Relaxed structures: Im-3m Li(110) on Pm-3m VTc(110)

3 cells of Li(110) on 2 of VTc(110), with [1-1-1] along [001]; the film is strained by −0.2% and −0.2% in the plane and +0.2% along its normal. The learned potential PET-MAD placed the film on the substrate, for up to three pairs of terminations. DFT then relaxed up to 6 Å on each side of the interface, with the rest of the substrate held and the rest of the film rigid, and the same atoms of each slab alone.

The interface (Li15Tc12V12), relaxed in r2SCAN+rVV10:
39
Lattice="3.0031 0 0 0 8.4941 0 0 0 35.84" pbc="T T F"
V 0.007 2.121 6.741
V 0.007 6.368 6.741
Tc 1.509 4.243 6.769
Tc 1.509 8.49 6.769
Tc 1.502 2.121 8.794
V 0.003 4.245 8.771
Tc 1.502 6.368 8.794
V 0.003 8.492 8.771
V 3.002 2.123 10.892
Tc 1.502 4.246 10.884
V 3.002 6.37 10.892
Tc 1.502 8.493 10.884
V 3.002 -0.001 13.005
Tc 1.5 2.123 13.007
V 0 4.246 13.004
Tc 1.503 6.37 13.007
Tc 1.501 -0.001 15.116
V 0.002 2.12 15.128
Tc 1.502 4.247 15.111
V 3.001 6.373 15.128
V 0.001 4.247 17.14
V 3.001 0 17.189
Tc 1.488 2.107 17.195
Tc 1.52 6.386 17.195
Li 2.915 2.636 19.507
Li 0.095 5.858 19.511
Li 1.498 0.002 19.568
Li 1.478 4.225 21.931
Li 0.499 1.369 22.067
Li 2.384 7.085 22.066
Li 2.442 2.804 24.4
Li 0.44 5.635 24.4
Li 1.441 8.466 24.4
Li 0.44 1.39 26.82
Li 1.441 4.221 26.82
Li 2.442 7.053 26.82
Li 2.445 2.812 29.185
Li 0.443 5.643 29.185
Li 1.444 8.475 29.185

The strained slab of Im-3m Li(110) alone (Li15), relaxed in r2SCAN+rVV10:
15
Lattice="3.0031 0 0 0 8.4941 0 0 0 23.04" pbc="T T F"
Li 2.442 2.811 6.738
Li 0.44 5.642 6.738
Li 1.441 8.473 6.738
Li 0.438 1.39 9.102
Li 1.439 4.221 9.102
Li 2.44 7.053 9.102
Li 2.439 2.802 11.517
Li 0.437 5.633 11.517
Li 1.438 8.465 11.517
Li 0.437 1.388 13.936
Li 1.438 4.22 13.936
Li 2.439 7.051 13.936
Li 2.442 2.81 16.302
Li 0.44 5.641 16.302
Li 1.441 8.473 16.302
